Relaxed point defects in ErVO4 (I41/a)

Each is one defect in a periodic cell, named by the atoms that it adds and removes. Nearby atoms may have rearranged, and its site needn't be the most stable one. Unless it was free, the lattice is the bulk crystal's, which may come from another functional.

Er in place of one V atom (Er11O40V9, charge -1, atomic moments summing to 0.9 μB), loosely relaxed in r2SCAN:
60
Lattice="7.484 2.4947 -5.5294 -2.4947 7.484 -5.5294 7.484 2.4947 5.5294" pbc="T T T"
O 5.708 9.974 -7.824
O 4.221 7.556 -7.746
Er 7.558 6.21 -6.949
V 5.018 8.772 -6.805
O 1.178 7.966 -6.082
O 6.287 7.86 -6.045
O 8.742 9.466 -5.987
O 6.417 10.175 -5.24
O 1.289 5.48 -5.081
O 6.312 5.487 -5.052
O 3.701 6.998 -5.082
O 8.752 6.936 -5.042
O -1.324 6.988 -5.043
O 11.205 10.53 -5.046
V -0.028 6.215 -4.2
V 5.018 6.259 -4.203
Er 7.528 8.677 -4.173
Er 7.485 3.745 -4.146
Er 2.543 3.786 -4.12
V 10.003 6.209 -4.098
Er 2.439 8.687 -4.127
V 9.959 11.257 -4.098
O 5.738 2.574 -3.251
O -0.739 4.938 -3.293
O 4.29 5.014 -3.254
O 0.698 7.464 -3.254
O 5.73 7.536 -3.297
O 9.236 4.915 -3.246
O 10.735 7.529 -3.218
O 9.222 9.939 -3.22
O 13.323 7.474 -2.409
O 6.639 9.983 -2.402
O 3.365 2.547 -2.255
O 11.617 4.937 -2.254
O 1.762 4.995 -2.304
O 6.772 4.992 -2.298
O 3.23 7.475 -2.309
O 8.252 7.41 -2.215
V 2.453 1.279 -1.489
V 12.509 6.215 -1.483
V 2.494 6.238 -1.384
Er 9.976 8.734 -1.386
Er 4.922 8.755 -1.419
Er 9.962 3.668 -1.345
Er 5.012 3.816 -1.348
V 7.452 6.195 -1.275
O 1.252 1.963 -0.468
O 3.732 5.503 -0.459
O 13.719 5.525 -0.475
O 11.29 7.007 -0.547
O 6.186 7.112 -0.513
O 6.25 2.108 -0.356
O 8.722 5.38 -0.36
O 6.068 4.807 0.282
O 3.796 3.002 0.527
O 11.178 4.49 0.527
Er 7.486 3.747 1.359
Er 4.942 6.298 1.357
O 6.45 2.321 2.465
O 8.526 5.155 2.475
